Relaxed structures from a DFT study of HCOOH adsorbed on bare anatase TiO2(101)

They can include metastable forms and reference structures, such as a clean host or a free molecule. Learned potentials proposed many of the starting structures, and made any amorphous part.

A slab (CH2O98Ti48), relaxed in r2SCAN+rVV10 with the first 36 atoms held:
149
Lattice="11.3252 0 0 0 10.2475 0 0 0 30" pbc="T T F"
O 3.773 1.525 5
O 7.548 1.525 5
O 11.323 1.525 5
O 1.885 6.649 5
O 5.661 6.649 5
O 9.436 6.649 5
O 1.886 3.627 5.66
O 5.661 3.627 5.66
O 9.436 3.627 5.66
O 3.773 8.751 5.66
O 7.548 8.751 5.66
O 11.323 8.751 5.66
Ti 3.774 3.12 5.878
Ti 7.549 3.12 5.878
Ti 11.324 3.12 5.878
Ti 1.886 8.243 5.878
Ti 5.661 8.243 5.878
Ti 9.436 8.243 5.878
Ti 3.773 0.345 6.408
Ti 7.548 0.345 6.408
Ti 11.323 0.345 6.408
O 3.773 5.083 6.402
O 7.548 5.083 6.402
O 11.323 5.083 6.402
Ti 1.885 5.469 6.408
Ti 5.66 5.469 6.408
Ti 9.435 5.469 6.408
O 1.886 10.207 6.402
O 5.661 10.207 6.402
O 9.436 10.207 6.402
O 3.773 2.171 7.378
O 7.549 2.171 7.378
O 11.324 2.171 7.378
O 1.886 7.295 7.378
O 5.661 7.295 7.378
O 9.436 7.295 7.378
O 7.548 10.166 8.448
O 1.886 5.035 8.461
O 5.659 5.039 8.452
O 9.437 5.038 8.451
O 3.773 10.167 8.45
O 11.323 10.167 8.45
Ti 0 1.674 9.317
Ti 3.773 1.671 9.32
Ti 7.548 1.673 9.319
Ti 1.887 6.777 9.32
Ti 5.66 6.793 9.322
Ti 9.435 6.793 9.321
O 1.886 2.071 9.373
O 5.661 2.072 9.37
O 9.437 2.072 9.37
O -0.001 7.19 9.371
O 3.772 7.19 9.372
O 7.548 7.192 9.369
O 7.548 3.565 9.949
O 1.885 8.688 9.934
O 5.66 8.689 9.937
O 9.436 8.688 9.937
O -0.001 3.564 9.952
O 3.773 3.564 9.953
Ti 1.887 3.944 10.023
Ti 5.66 3.952 9.994
Ti 9.436 3.952 9.993
Ti 0.003 9.069 9.983
Ti 3.769 9.072 9.987
Ti 7.548 9.074 9.985
O 0.004 0.613 10.844
O 3.768 0.612 10.844
O 7.55 0.61 10.839
O 5.661 5.734 10.844
O 9.434 5.733 10.843
O 1.885 5.728 10.853
O 0.002 8.657 11.948
O 1.886 3.515 11.996
O 5.654 3.531 11.965
O 9.443 3.53 11.964
O 3.768 8.656 11.95
O 7.546 8.656 11.952
Ti 0.002 0.206 12.791
Ti 3.772 0.198 12.803
Ti 7.549 0.195 12.804
Ti 1.888 5.284 12.818
Ti 5.659 5.314 12.816
Ti 9.431 5.314 12.814
O 1.886 0.579 12.88
O 5.66 0.586 12.854
O 9.438 0.584 12.855
O 0 5.694 12.86
O 3.77 5.694 12.861
O 7.547 5.697 12.861
O 7.549 2.075 13.426
O 1.885 7.193 13.43
O 5.66 7.195 13.424
O 9.434 7.195 13.418
O 0 2.064 13.468
O 3.773 2.064 13.471
Ti 5.662 2.474 13.49
Ti 9.434 2.474 13.489
Ti 0.004 7.582 13.457
Ti 3.767 7.59 13.47
Ti 7.547 7.598 13.475
Ti 1.888 2.455 13.581
O 3.785 9.347 14.335
O 11.317 9.346 14.334
O 7.549 9.353 14.339
O 1.887 4.232 14.377
O 5.658 4.235 14.357
O 9.436 4.234 14.355
O 5.696 1.995 15.431
O 9.407 1.993 15.433
O 3.777 7.107 15.417
O 7.548 7.105 15.426
O 11.305 7.106 15.411
O 1.885 1.983 15.521
Ti 0.014 8.991 16.309
O 1.886 9.355 16.339
Ti 1.889 3.795 16.411
Ti 5.655 3.821 16.402
Ti 9.435 3.819 16.401
O 3.772 4.209 16.41
O 7.55 4.211 16.404
O 11.322 4.222 16.398
Ti 7.552 8.933 16.385
Ti 3.771 8.963 16.352
O 5.67 9.328 16.369
O 9.435 9.329 16.363
Ti 5.675 1.039 16.924
Ti 9.423 1.038 16.928
Ti 0.002 6.164 16.902
Ti 3.765 6.181 16.927
Ti 7.547 6.164 16.929
O 3.804 0.549 17.104
O 11.299 0.535 17.119
Ti 1.896 1.031 17.127
O 1.882 5.68 17.148
O 7.553 0.52 17.175
O 5.658 5.668 17.156
O 9.441 5.67 17.157
O 5.661 2.639 17.805
O 9.443 2.64 17.806
O 0.052 7.797 17.788
O 3.749 7.793 17.785
O 7.554 7.766 17.802
O 1.873 2.694 17.866
H 0.814 8.242 19.012
O 1.961 0.16 19.061
O 1.296 8.428 19.903
C 1.919 9.553 19.941
H 2.438 9.719 20.891

A slab (CH2O98Ti48), relaxed in r2SCAN+rVV10 with the first 36 atoms held:
149
Lattice="11.3252 0 0 0 10.2475 0 0 0 30" pbc="T T F"
O 3.773 1.525 5
O 7.548 1.525 5
O 11.323 1.525 5
O 1.885 6.649 5
O 5.661 6.649 5
O 9.436 6.649 5
O 1.886 3.627 5.66
O 5.661 3.627 5.66
O 9.436 3.627 5.66
O 3.773 8.751 5.66
O 7.548 8.751 5.66
O 11.323 8.751 5.66
Ti 3.774 3.12 5.878
Ti 7.549 3.12 5.878
Ti 11.324 3.12 5.878
Ti 1.886 8.243 5.878
Ti 5.661 8.243 5.878
Ti 9.436 8.243 5.878
Ti 3.773 0.345 6.408
Ti 7.548 0.345 6.408
Ti 11.323 0.345 6.408
O 3.773 5.083 6.402
O 7.548 5.083 6.402
O 11.323 5.083 6.402
Ti 1.885 5.469 6.408
Ti 5.66 5.469 6.408
Ti 9.435 5.469 6.408
O 1.886 10.207 6.402
O 5.661 10.207 6.402
O 9.436 10.207 6.402
O 3.773 2.171 7.378
O 7.549 2.171 7.378
O 11.324 2.171 7.378
O 1.886 7.295 7.378
O 5.661 7.295 7.378
O 9.436 7.295 7.378
O 3.774 10.167 8.45
O 7.549 10.166 8.448
O 1.885 5.035 8.461
O 5.659 5.038 8.451
O 9.437 5.039 8.452
O 11.323 10.167 8.45
Ti -0.001 1.671 9.32
Ti 3.772 1.674 9.317
Ti 7.549 1.673 9.319
Ti 1.885 6.777 9.32
Ti 5.662 6.793 9.321
Ti 9.437 6.793 9.322
O 1.886 2.071 9.373
O 5.66 2.072 9.369
O 9.436 2.072 9.37
O 0 7.19 9.372
O 3.772 7.19 9.371
O 7.549 7.192 9.369
O 7.548 3.565 9.949
O 1.886 8.688 9.934
O 5.66 8.688 9.937
O 9.437 8.689 9.937
O -0.001 3.564 9.953
O 3.772 3.564 9.952
Ti 1.885 3.944 10.023
Ti 5.66 3.952 9.993
Ti 9.437 3.953 9.994
Ti 0.003 9.072 9.987
Ti 3.769 9.069 9.983
Ti 7.549 9.074 9.985
O 0.003 0.612 10.844
O 3.768 0.613 10.844
O 7.547 0.61 10.839
O 5.663 5.733 10.843
O 9.436 5.734 10.844
O 1.886 5.728 10.853
O 3.77 8.657 11.948
O 1.885 3.515 11.996
O 5.654 3.53 11.964
O 9.443 3.531 11.965
O 0.003 8.656 11.95
O 7.55 8.656 11.952
Ti -0.001 0.198 12.803
Ti 3.769 0.206 12.791
Ti 7.548 0.195 12.804
Ti 1.884 5.284 12.818
Ti 5.665 5.314 12.814
Ti 9.437 5.314 12.816
O 1.886 0.579 12.88
O 5.658 0.584 12.855
O 9.436 0.586 12.854
O 0.001 5.694 12.861
O 3.772 5.694 12.86
O 7.55 5.697 12.861
O 7.547 2.075 13.426
O 1.887 7.193 13.43
O 5.663 7.195 13.418
O 9.437 7.195 13.423
O 3.772 2.064 13.468
O 11.323 2.064 13.471
Ti 5.662 2.474 13.489
Ti 9.435 2.474 13.49
Ti 0.005 7.59 13.47
Ti 3.768 7.582 13.457
Ti 7.55 7.598 13.475
Ti 1.884 2.455 13.581
O 3.78 9.346 14.334
O 11.312 9.347 14.334
O 7.547 9.353 14.339
O 1.885 4.232 14.378
O 5.661 4.234 14.355
O 9.439 4.235 14.357
O 5.689 1.993 15.433
O 9.4 1.995 15.431
O 3.792 7.107 15.411
O 7.548 7.105 15.426
O 11.32 7.107 15.417
O 1.886 1.983 15.521
Ti 3.758 8.992 16.309
O 1.885 9.355 16.339
Ti 1.883 3.796 16.411
Ti 5.662 3.819 16.401
Ti 9.441 3.821 16.402
O -0.001 4.209 16.411
O 3.775 4.222 16.397
O 7.546 4.211 16.404
Ti 7.545 8.933 16.385
Ti 0.001 8.963 16.352
O 5.662 9.329 16.363
O 9.426 9.328 16.369
Ti 5.674 1.038 16.928
Ti 9.421 1.039 16.924
Ti 0.007 6.181 16.927
Ti 3.77 6.164 16.902
Ti 7.55 6.164 16.929
O 3.797 0.536 17.119
O 11.293 0.549 17.103
Ti 1.875 1.032 17.127
O 1.89 5.68 17.148
O 7.544 0.52 17.175
O 5.655 5.67 17.157
O 9.438 5.668 17.155
O 5.654 2.64 17.806
O 9.436 2.639 17.805
O 0.022 7.793 17.785
O 3.719 7.797 17.788
O 7.543 7.766 17.802
O 1.899 2.694 17.866
H 2.957 8.243 19.012
O 1.809 0.16 19.06
O 2.474 8.427 19.902
C 1.851 9.552 19.94
H 1.331 9.717 20.889

A slab (CH2O98Ti48), relaxed in r2SCAN+rVV10 with the first 36 atoms held:
149
Lattice="11.3252 0 0 0 10.2475 0 0 0 30" pbc="T T F"
O 3.773 1.525 5
O 7.548 1.525 5
O 11.323 1.525 5
O 1.885 6.649 5
O 5.661 6.649 5
O 9.436 6.649 5
O 1.886 3.627 5.66
O 5.661 3.627 5.66
O 9.436 3.627 5.66
O 3.773 8.751 5.66
O 7.548 8.751 5.66
O 11.323 8.751 5.66
Ti 3.774 3.12 5.878
Ti 7.549 3.12 5.878
Ti 11.324 3.12 5.878
Ti 1.886 8.243 5.878
Ti 5.661 8.243 5.878
Ti 9.436 8.243 5.878
Ti 3.773 0.345 6.408
Ti 7.548 0.345 6.408
Ti 11.323 0.345 6.408
O 3.773 5.083 6.402
O 7.548 5.083 6.402
O 11.323 5.083 6.402
Ti 1.885 5.469 6.408
Ti 5.66 5.469 6.408
Ti 9.435 5.469 6.408
O 1.886 10.207 6.402
O 5.661 10.207 6.402
O 9.436 10.207 6.402
O 3.773 2.171 7.378
O 7.549 2.171 7.378
O 11.324 2.171 7.378
O 1.886 7.295 7.378
O 5.661 7.295 7.378
O 9.436 7.295 7.378
O 7.548 10.165 8.448
O 1.886 5.036 8.459
O 5.659 5.039 8.451
O 9.437 5.039 8.451
O 3.773 10.166 8.451
O 11.323 10.166 8.451
Ti -0.001 1.67 9.321
Ti 3.772 1.67 9.321
Ti 7.548 1.671 9.32
Ti 1.886 6.782 9.319
Ti 5.66 6.794 9.321
Ti 9.436 6.794 9.321
O 1.886 2.07 9.372
O 5.66 2.071 9.37
O 9.436 2.071 9.37
O 0 7.191 9.372
O 3.772 7.191 9.372
O 7.548 7.192 9.369
O -0.001 3.564 9.949
O 3.772 3.564 9.95
O 7.548 3.565 9.947
O 1.886 8.688 9.938
O 5.66 8.689 9.939
O 9.437 8.689 9.939
Ti 1.886 3.944 10.012
Ti 5.66 3.952 9.991
Ti 9.436 3.952 9.991
Ti 0.002 9.073 9.988
Ti 3.77 9.073 9.988
Ti 7.548 9.074 9.985
O 0.003 0.611 10.845
O 3.769 0.611 10.845
O 7.548 0.608 10.84
O 5.661 5.733 10.844
O 9.435 5.733 10.844
O 1.886 5.727 10.85
O 1.885 3.517 11.989
O 5.653 3.529 11.961
O 9.443 3.529 11.961
O 0 8.654 11.953
O 3.771 8.654 11.953
O 7.548 8.652 11.953
Ti 3.772 0.193 12.809
Ti 7.548 0.19 12.806
Ti 11.324 0.193 12.809
Ti 1.885 5.294 12.811
Ti 5.66 5.313 12.813
Ti 9.436 5.314 12.813
O 1.885 0.577 12.876
O 5.66 0.579 12.855
O 9.436 0.579 12.855
O 0 5.694 12.861
O 3.771 5.694 12.861
O 7.548 5.697 12.859
O 7.548 2.073 13.419
O 1.885 7.192 13.427
O 5.66 7.193 13.429
O 9.436 7.193 13.428
O 3.773 2.063 13.464
O 11.323 2.063 13.464
Ti 5.662 2.471 13.483
Ti 9.434 2.471 13.483
Ti 0.003 7.59 13.473
Ti 3.768 7.59 13.473
Ti 7.548 7.595 13.477
Ti 1.886 2.454 13.552
O 3.778 9.344 14.341
O 7.548 9.348 14.343
O 11.318 9.344 14.341
O 1.885 4.231 14.371
O 5.66 4.229 14.353
O 9.435 4.229 14.353
O 5.695 1.984 15.426
O 9.4 1.985 15.426
O 0 7.102 15.42
O 3.77 7.101 15.42
O 7.548 7.097 15.427
O 1.886 1.985 15.502
Ti 1.885 3.813 16.38
Ti 5.657 3.81 16.393
Ti 9.438 3.81 16.393
O 3.773 4.204 16.392
O 7.548 4.198 16.399
O 11.322 4.204 16.391
Ti 3.779 8.943 16.371
Ti 7.548 8.921 16.388
Ti 11.316 8.943 16.37
O 5.667 9.316 16.37
O 9.428 9.316 16.369
O 1.885 9.351 16.365
Ti 5.674 1.03 16.92
Ti 9.422 1.03 16.919
Ti -0.001 6.166 16.925
Ti 3.771 6.166 16.925
Ti 7.548 6.151 16.928
Ti 1.886 0.981 17.048
O 3.799 0.537 17.11
O 11.296 0.538 17.109
O 7.548 0.512 17.171
O 1.885 5.661 17.154
O 5.659 5.652 17.155
O 9.436 5.653 17.155
O 5.649 2.629 17.802
O 9.446 2.629 17.802
O 3.774 7.771 17.788
O 7.548 7.753 17.803
O 11.321 7.771 17.788
O 1.883 2.698 17.853
O 1.881 0.238 19.068
H 1.853 2.531 19.347
C 1.857 0.837 20.143
O 1.84 2.12 20.29
H 1.849 0.279 21.085
